Relaxed point defects in HoSbPd (F-43m)

Each is one defect in a periodic cell, named by the atoms that it adds and removes. Nearby atoms may have rearranged, and its site needn't be the most stable one. Unless it was free, the lattice is the bulk crystal's, which may come from another functional.

One Pd vacancy (Ho36Pd35Sb36), relaxed in r2SCAN:
107
Lattice="0 -6.5358 13.0717 13.0717 0 6.5358 -6.5358 13.0717 0" pbc="T T T"
Ho 0.095 0.094 0.093
Pd -1.625 4.899 1.654
Ho 3.18 0.094 3.178
Ho 0.091 3.184 3.178
Sb -0.007 -0.01 3.27
Sb 6.512 -0.004 3.263
Sb 3.268 3.267 3.272
Ho -3.261 6.538 3.268
Sb 0.001 6.511 3.262
Ho 3.27 6.54 3.27
Sb -3.275 9.818 3.262
Ho -0.002 9.808 3.269
Pd 1.657 -1.622 4.894
Pd 4.893 1.615 4.895
Pd -1.623 1.658 4.893
Pd 1.615 4.897 4.894
Pd -1.633 8.175 4.897
Pd 4.906 8.176 4.907
Pd 1.635 11.443 4.903
Ho 0.002 0.002 6.537
Sb 3.262 -0.005 6.514
Ho 6.536 0.001 6.533
Sb 9.821 -0.002 6.535
Ho -3.261 3.27 6.532
Sb 0 3.259 6.512
Ho 3.268 3.269 6.537
Sb 6.528 3.259 6.529
Ho 9.806 3.271 6.537
Sb -3.271 6.532 6.532
Ho 0 6.535 6.532
Sb 3.261 6.528 6.531
Ho 6.538 6.542 6.537
Sb 9.803 6.529 6.537
Ho -3.266 9.809 6.535
Sb -0.002 9.795 6.534
Ho 3.273 9.811 6.537
Sb 6.536 9.819 6.536
Pd 4.912 11.45 8.149
Pd 4.899 -1.632 8.169
Pd 1.635 1.635 8.165
Pd 8.177 1.637 8.167
Pd -1.63 4.902 8.17
Pd 4.903 4.906 8.17
Pd -4.901 8.175 8.175
Pd 1.635 8.173 8.172
Pd 8.173 8.179 8.17
Ho 0.003 -3.266 9.805
Sb 3.261 -3.277 9.82
Ho 6.532 -3.266 9.809
Sb 0.001 -0.009 9.804
Ho 3.27 -0.003 9.805
Sb 6.533 -0.006 9.799
Ho 9.805 0.002 9.804
Sb -3.274 3.266 9.804
Ho 0.003 3.269 9.801
Sb 3.264 3.26 9.802
Ho 6.54 3.267 9.805
Sb 9.82 3.259 9.797
Ho -3.267 6.538 9.803
Sb -0.008 6.532 9.803
Ho 3.27 6.537 9.806
Sb 6.534 6.53 9.8
Sb 3.267 9.801 9.797
Ho 6.539 9.805 9.804
Pd 1.657 -1.639 11.447
Pd 8.17 -1.635 11.441
Pd -1.633 1.639 11.439
Pd 4.902 1.633 11.442
Pd -4.918 4.916 11.447
Pd 1.633 4.905 11.439
Pd 8.173 4.904 11.436
Pd -1.642 8.192 11.448
Pd 4.903 8.175 11.439
Sb -0.007 -3.267 13.064
Sb 6.511 -3.279 13.073
Ho 9.802 -3.267 13.074
Ho 0.003 0.004 13.073
Sb 3.261 -0.027 13.073
Ho 6.534 -0.004 13.073
Sb 9.802 -0.004 13.066
Ho -3.266 3.271 13.074
Sb -0.008 3.265 13.073
Ho 3.27 3.268 13.075
Sb 6.533 3.26 13.071
Sb -3.265 6.526 13.064
Ho 0.002 6.537 13.075
Sb 3.264 6.529 13.072
Ho 6.539 6.537 13.076
Sb 6.536 9.801 13.066
Ho 3.18 -3.355 13.163
Pd 8.165 -4.899 14.71
Pd 4.896 -1.641 14.688
Pd 11.439 -1.631 14.706
Pd 1.634 1.635 14.707
Pd 8.174 1.636 14.708
Pd -1.643 4.913 14.727
Pd 4.906 4.909 14.713
Ho 6.537 -3.266 16.342
Sb 9.802 -3.278 16.34
Sb 6.531 -0.008 16.334
Ho 9.808 0.002 16.342
Sb 3.263 3.261 16.337
Ho 6.539 3.274 16.346
Ho 3.271 6.539 16.347
Sb 6.535 6.534 16.359
Pd 11.448 -4.917 17.984
Pd 8.172 -1.629 17.975
